Relaxed surfaces of InLi13Nb14O28 (P-3)

Miller indices refer to the conventional cell with roughly a = 7.7 Å, c = 10.8 Å. A slab's termination, or an adsorbate's site, needn't be the most stable one. Unless it was free, the lattice is the bulk crystal's, which may come from another functional.

A (11-20) slab (3 In, 39 Li, 42 Nb and 84 O atoms), relaxed in r2SCAN with the first 72 atoms held:
168
Lattice="10.7605 0 0 0 13.3928 0 0 0 28.0202" pbc="T T F"
Li 0.014 8.692 11.748
Nb 7.972 4.123 11.788
O 1.409 4.156 11.811
O 4.088 4.16 11.794
Li 5.388 8.594 11.797
Nb 2.776 13.07 11.809
O 6.664 13.075 11.808
O 9.258 13.052 11.911
O 1.503 7.037 12.243
O 9.351 2.54 12.343
O 4.097 7.014 12.346
Nb 7.985 7.019 12.345
O 6.673 2.537 12.36
Nb 2.789 2.574 12.366
Li 10.746 11.398 12.406
Li 5.372 11.495 12.357
O 9.258 5.336 12.832
Li 5.388 0.967 12.894
Nb 2.776 5.416 12.898
O 6.664 5.414 12.903
O 1.409 9.871 12.91
O 4.088 9.884 12.921
Nb 7.972 9.908 12.892
Li 0.014 0.961 13.003
Li 0.014 3.74 13.413
O 9.258 8.397 13.421
O 4.088 12.742 13.449
O 1.409 12.759 13.444
Li 5.388 3.831 13.473
Nb 2.776 8.3 13.457
O 6.664 8.296 13.453
Nb 7.972 12.755 13.484
O 1.43 2.232 14.01
O 4.11 2.232 14.01
Nb 8.016 2.232 14.01
In 0 6.696 14.01
Li 5.38 6.696 14.01
Nb 2.744 11.161 14.01
O 6.651 11.161 14.01
O 9.331 11.161 14.01
Nb 2.789 0.637 14.536
Li 5.372 9.561 14.547
O 9.351 0.634 14.577
O 6.673 0.651 14.571
O 1.503 4.996 14.599
O 4.097 5.096 14.567
Nb 7.985 5.093 14.563
Li 10.746 9.653 14.607
Li 10.746 12.431 15.017
Nb 2.789 3.485 15.128
O 6.673 3.509 15.099
O 9.351 3.522 15.111
O 4.097 7.979 15.117
Nb 7.985 7.977 15.122
Li 5.372 12.425 15.126
O 1.503 8.057 15.188
Li 0.014 1.995 15.614
Li 5.388 1.898 15.664
Nb 2.776 6.374 15.675
O 6.664 6.379 15.674
Nb 7.972 10.819 15.654
O 1.409 10.852 15.677
O 4.088 10.856 15.66
O 9.258 6.356 15.777
O 1.503 0.34 16.109
O 4.097 0.318 16.212
Nb 7.985 0.323 16.211
Li 5.372 4.799 16.223
O 6.673 9.233 16.226
O 9.351 9.237 16.209
Nb 2.789 9.27 16.232
Li 10.746 4.701 16.272
Nb 8.094 7.901 7.63
O 9.448 6.547 8.042
O 6.716 6.56 7.997
Nb 8.104 10.822 8.087
Nb 8.093 0.264 8.638
O 6.784 9.266 8.562
O 9.399 9.256 8.607
Li 5.314 5.008 8.731
Li 0.104 4.949 8.762
O 6.743 12.09 9.078
O 9.47 12.07 9.12
In 0.873 13.114 9.135
Nb 8.043 3.074 9.161
O 1.351 3.324 9.226
O 4.037 3.277 9.168
Li 0.012 7.617 9.206
Li 5.406 7.675 9.18
O 6.705 1.52 9.617
Nb 8.05 5.961 9.556
O 9.389 1.563 9.655
Nb 2.705 1.91 9.668
O 1.382 6.097 9.694
O 4.045 6.097 9.663
Li 0.001 10.346 9.83
Li 5.339 10.477 9.776
O 6.678 4.429 10.1
O 9.377 4.422 10.144
Nb 2.716 4.59 10.155
O 1.391 8.921 10.238
O 4.073 8.937 10.223
Nb 8.053 8.914 10.197
Li 5.396 13.222 10.264
Li 10.75 2.748 10.608
Li 5.377 2.834 10.599
O 6.713 7.315 10.703
Nb 2.754 7.404 10.655
Nb 8.053 11.793 10.74
O 9.36 7.302 10.759
O 1.355 11.686 10.776
O 4.078 11.72 10.784
O 4.06 1.288 11.219
Li 0.019 5.703 11.208
Nb 2.745 10.215 11.244
O 6.711 10.207 11.243
O 1.467 1.333 11.317
Nb 8.028 1.25 11.285
Li 5.35 5.768 11.289
O 9.365 10.193 11.307
O 1.395 3.199 16.714
Li 5.411 7.625 16.731
Nb 2.733 12.143 16.736
O 9.294 12.06 16.703
O 4.049 3.186 16.777
Nb 8.015 3.178 16.777
Li 10.742 7.69 16.812
O 6.7 12.104 16.801
O 6.682 1.673 17.236
O 9.405 1.707 17.244
Nb 2.707 1.6 17.28
O 1.4 6.091 17.261
O 4.048 6.078 17.318
Nb 8.007 5.989 17.365
Li 0.011 10.645 17.412
Li 5.384 10.559 17.421
Li 5.364 0.171 17.757
Nb 2.707 4.479 17.823
O 6.688 4.456 17.797
O 9.37 4.472 17.782
Nb 8.045 8.803 17.865
O 1.384 8.971 17.876
O 4.083 8.964 17.921
Li 5.422 2.916 18.244
Li 10.759 3.047 18.19
O 9.379 7.296 18.326
O 6.715 7.296 18.357
Nb 8.056 11.483 18.352
O 1.371 11.83 18.366
O 4.055 11.873 18.403
Nb 2.71 7.432 18.464
Li 5.354 5.718 18.84
Li 10.749 5.775 18.814
O 9.409 10.068 18.794
In 9.888 0.278 18.885
O 1.291 1.322 18.9
O 4.018 1.302 18.942
O 6.723 10.116 18.852
Nb 2.718 10.318 18.86
Li 5.447 8.384 19.289
Li 10.657 8.443 19.258
O 1.361 4.136 19.413
Nb 2.667 13.129 19.382
O 3.976 4.127 19.458
Nb 2.656 2.571 19.933
O 1.313 6.846 19.978
O 4.045 6.833 20.023
Nb 2.667 5.492 20.39

A (10-10) slab (2 In, 26 Li, 28 Nb and 56 O atoms), relaxed in r2SCAN with the first 42 atoms held:
112
Lattice="7.7323 0 0 0 10.7605 0 0 0 28.4874" pbc="T T F"
Li 7.135 0.014 11.767
Li 7.195 5.388 11.859
O 5.533 1.409 12.183
O 5.516 4.088 12.187
Nb 5.51 7.972 12.15
Nb 3.866 2.744 12.492
O 3.866 6.651 12.492
O 3.866 9.331 12.492
Li 2.262 10.746 12.729
Li 2.213 5.372 12.826
O 0.589 1.503 13.023
O 0.557 4.097 13.124
Nb 0.553 7.985 13.12
Nb 6.62 2.776 13.443
O 6.625 6.664 13.442
O 6.554 9.258 13.364
Li 4.982 5.372 13.756
Li 4.873 10.746 13.762
O 3.3 1.409 14.09
O 3.305 4.088 14.073
Nb 3.34 7.972 14.086
Nb 1.665 2.776 14.401
O 1.664 6.664 14.406
O 1.767 9.258 14.383
In 0 0 14.724
Li 0 5.38 14.724
O 6.068 4.097 15.042
Nb 6.067 7.985 15.047
O 5.965 1.503 15.064
Nb 4.392 2.789 15.361
O 4.428 6.673 15.375
O 4.433 9.351 15.358
Li 2.859 0.014 15.685
Li 2.75 5.388 15.691
O 1.107 4.097 16.006
Nb 1.112 7.985 16.005
O 1.178 1.503 16.084
Nb 7.179 2.776 16.327
O 7.176 6.664 16.324
O 7.144 9.258 16.424
Li 5.52 5.388 16.622
Li 5.47 0.014 16.719
In 4.367 8.04 6.207
Nb 7.155 8.003 7.568
O 5.636 6.661 7.829
O 5.687 9.319 7.792
Li 3.905 5.262 8.322
Nb 2.116 8.045 8.41
O 2.146 1.401 8.503
O 2.26 4.075 8.472
O 0.552 6.727 8.724
O 0.548 9.321 8.719
Nb 0.858 2.748 8.76
Li 6.15 0.039 8.901
Li 6.464 5.374 9.126
Nb 4.935 8.033 9.272
O 4.941 1.407 9.442
O 4.924 4.055 9.394
Nb 3.431 2.692 9.638
O 3.288 6.702 9.591
O 3.269 9.326 9.65
Li 1.69 10.733 9.698
Li 1.65 5.386 9.874
O 0.007 4.078 10.218
O 0.02 1.465 10.251
Nb 7.712 8.034 10.314
Nb 6.091 2.74 10.535
O 6.057 6.695 10.575
O 6.041 9.34 10.59
Li 4.331 0.018 10.783
Li 4.402 5.323 10.963
O 2.777 1.431 11.239
O 2.795 4.043 11.214
Nb 2.757 8.01 11.22
Nb 1.111 2.784 11.522
O 1.096 6.688 11.535
O 1.092 9.344 11.575
O 3.883 1.423 16.929
Nb 3.866 8.032 16.942
O 3.891 4.089 16.969
O 2.169 9.343 17.228
Nb 2.244 2.776 17.288
O 2.189 6.72 17.278
Li 0.526 5.419 17.538
Li 0.598 10.728 17.627
O 6.68 1.392 17.858
O 6.676 4.06 17.914
Nb 6.58 8.013 18.023
Nb 5.023 2.724 18.191
O 4.938 9.371 18.235
O 4.926 6.73 18.274
Li 3.342 5.384 18.632
Li 3.334 0.031 18.657
Nb 1.53 8.056 18.846
O 1.726 1.363 18.868
O 1.723 4.065 18.925
O 0.036 6.701 19.143
O 0.029 9.402 19.114
Nb 0.127 2.705 19.234
Li 6.203 0.054 19.382
Li 6.199 5.318 19.426
O 4.499 1.377 19.73
Nb 4.043 8.074 19.714
O 4.501 4.003 19.782
Nb 2.904 2.69 20.044
O 2.71 6.696 20.039
O 2.701 9.466 20.002
Li 1.013 5.46 20.211
Li 0.975 10.676 20.218
O 7.095 1.3 20.67
O 7.09 4.044 20.716
Nb 5.706 2.671 20.89

A (0001) slab (2 In, 26 Li, 28 Nb and 56 O atoms), relaxed in r2SCAN with the first 42 atoms held:
112
Lattice="7.7323 0 0 0 13.3928 0 0 0 25.5693" pbc="T T F"
O 3.305 0.651 11.492
O 0.557 1.6 11.501
O 5.516 2.537 11.492
O 2.777 3.509 11.492
O 0 4.464 11.514
O 4.973 5.414 11.501
O 2.202 6.379 11.501
O 7.171 7.347 11.492
O 4.423 8.296 11.501
O 1.65 9.233 11.492
O 6.644 10.205 11.492
O 3.866 11.161 11.514
O 1.107 12.111 11.501
O 6.068 13.075 11.501
Li 0 0 12.785
Li 4.982 0.967 12.777
Li 2.213 1.898 12.777
Li 7.195 2.865 12.793
Li 4.403 3.831 12.777
Li 1.653 4.799 12.793
Li 6.616 5.729 12.793
Li 3.866 6.696 12.785
Li 1.116 7.664 12.777
Li 6.079 8.594 12.777
Li 3.329 9.561 12.793
Li 0.537 10.528 12.777
Li 5.52 11.495 12.793
Li 2.75 12.425 12.793
O 1.664 0.318 14.068
O 6.625 1.282 14.068
O 3.866 2.232 14.055
O 1.089 3.187 14.077
O 6.082 4.16 14.077
O 3.309 5.096 14.068
O 0.561 6.045 14.077
O 5.53 7.014 14.068
O 2.759 7.979 14.068
O 0 8.929 14.055
O 4.955 9.884 14.077
O 2.216 10.856 14.077
O 7.176 11.793 14.068
O 4.428 12.742 14.077
In 7.159 2.917 7.195
Li 1.098 7.387 7.856
Li 6.016 8.439 7.888
Li 3.315 9.517 7.922
Li 0.543 10.556 7.921
Li 5.537 11.61 7.908
Li 2.669 12.657 7.866
O 7.201 7.368 8.837
O 4.426 8.332 8.848
O 1.651 9.232 8.775
O 6.615 10.202 8.769
O 3.859 11.17 8.775
O 1.134 12.085 8.84
O 3.3 0.603 8.912
O 0.528 1.613 8.92
O 5.572 2.554 8.908
O 7.722 4.439 8.924
O 2.189 6.405 8.915
O 6.065 13.042 8.916
O 2.752 3.509 8.959
O 4.982 5.432 8.963
Nb 3.863 2.24 10.14
Nb 1.645 0.337 10.179
Nb 6.623 1.272 10.179
Nb 1.121 3.193 10.188
Nb 6.067 4.149 10.19
Nb 3.314 5.093 10.152
Nb 0.544 6.039 10.184
Nb 5.517 6.99 10.173
Nb 2.765 7.952 10.185
Nb 0.001 8.923 10.181
Nb 4.975 9.892 10.193
Nb 2.214 10.841 10.191
Nb 7.186 11.812 10.184
Nb 4.412 12.772 10.197
Nb 3.317 0.622 15.373
Nb 0.549 1.579 15.385
Nb 5.518 2.552 15.378
Nb 2.758 3.501 15.376
Nb 7.73 4.47 15.389
Nb 4.966 5.438 15.385
Nb 2.216 6.4 15.402
Nb 7.192 7.358 15.379
Nb 4.423 8.292 15.39
Nb 1.646 9.25 15.382
Nb 6.629 10.204 15.416
Nb 3.869 11.163 15.394
Nb 1.102 12.113 15.422
Nb 6.093 13.052 15.384
O 5.536 6.994 16.65
O 0.005 8.913 16.6
O 7.175 11.813 16.609
O 4.427 12.781 16.649
O 1.669 0.356 16.657
O 6.599 1.31 16.727
O 3.306 5.062 16.725
O 0.536 6.025 16.733
O 2.772 7.994 16.653
O 4.924 9.872 16.662
O 2.235 10.813 16.662
O 3.872 2.223 16.792
O 1.117 3.191 16.802
O 6.081 4.162 16.793
Li 7.188 2.835 17.646
Li 4.42 3.873 17.647
Li 5.088 0.705 17.705
Li 2.198 1.781 17.665
Li 1.708 4.93 17.677
Li 6.649 6.043 17.719
In 3.296 9.61 18.38
